Relaxed structures: P4/mmm K2PtCl4(001) on R-3c ZnCO3(10-14)

2 cells of K2PtCl4(001) on 3 of ZnCO3(10-14), with [100] along [20-2-1]; the film is strained by +4.6% and +0.0% in the plane and −1.6% along its normal. The learned potential PET-MAD placed the film on the substrate, for up to three pairs of terminations. DFT then relaxed up to 6 Å on each side of the interface, with the rest of the substrate held and the rest of the film rigid, and the same atoms of each slab alone.

The strained slab of P4/mmm K2PtCl4(001) alone (40 Cl, 20 K and 10 Pt atoms), relaxed in r2SCAN+rVV10:
70
Lattice="0 7.2952 0 -13.9417 0 0 0 0 33.6" pbc="T T F"
K -7.299 5.002 7.172
K -0.321 5.01 7.171
Pt -7.307 1.352 8.803
Pt -0.336 1.36 8.803
Cl -12.657 3.015 8.794
Cl -8.927 3.007 8.775
Cl -5.687 3.008 8.789
Cl -1.956 3.015 8.771
Cl -12.657 7 8.797
Cl -8.928 6.992 8.781
Cl -5.686 6.993 8.794
Cl -1.956 7 8.775
K -10.785 1.361 10.715
K -3.814 1.36 10.711
K -7.308 5.007 10.855
K -0.341 5.006 10.854
Pt -7.304 1.362 12.78
Pt -0.333 1.362 12.78
Cl -12.657 3.02 12.78
Cl -8.932 3.03 12.784
Cl -5.686 3.02 12.78
Cl -1.961 3.03 12.784
Cl -12.646 6.987 12.776
Cl -8.922 6.998 12.781
Cl -5.675 6.987 12.776
Cl -1.951 6.998 12.781
K -10.792 1.359 14.773
K -3.821 1.359 14.773
K -7.3 5.01 14.772
K -0.329 5.01 14.772
Pt -7.304 1.362 16.765
Pt -0.333 1.362 16.765
Cl -12.657 3.02 16.765
Cl -8.932 3.03 16.769
Cl -5.686 3.02 16.765
Cl -1.961 3.03 16.769
Cl -12.646 6.987 16.761
Cl -8.922 6.998 16.765
Cl -5.675 6.987 16.761
Cl -1.951 6.998 16.765
K -10.792 1.359 18.758
K -3.821 1.359 18.758
K -7.3 5.01 18.757
K -0.329 5.01 18.757
Pt -7.304 1.362 20.75
Pt -0.333 1.362 20.75
Cl -12.657 3.02 20.75
Cl -5.686 3.02 20.75
Cl -12.646 6.987 20.745
Cl -5.675 6.987 20.745
Cl -8.932 3.03 20.754
Cl -1.961 3.03 20.754
Cl -8.922 6.998 20.75
Cl -1.951 6.998 20.75
K -10.792 1.362 22.683
K -3.821 1.362 22.683
K -7.307 5.006 22.827
K -0.336 5.006 22.827
Pt -7.307 1.357 24.697
Pt -0.336 1.357 24.697
Cl -12.654 3.008 24.728
Cl -8.933 3.006 24.741
Cl -5.683 3.008 24.728
Cl -1.962 3.006 24.741
Cl -12.65 7.004 24.72
Cl -8.934 7.001 24.731
Cl -5.679 7.004 24.72
Cl -1.963 7.001 24.731
K -10.796 1.356 26.458
K -3.825 1.356 26.458
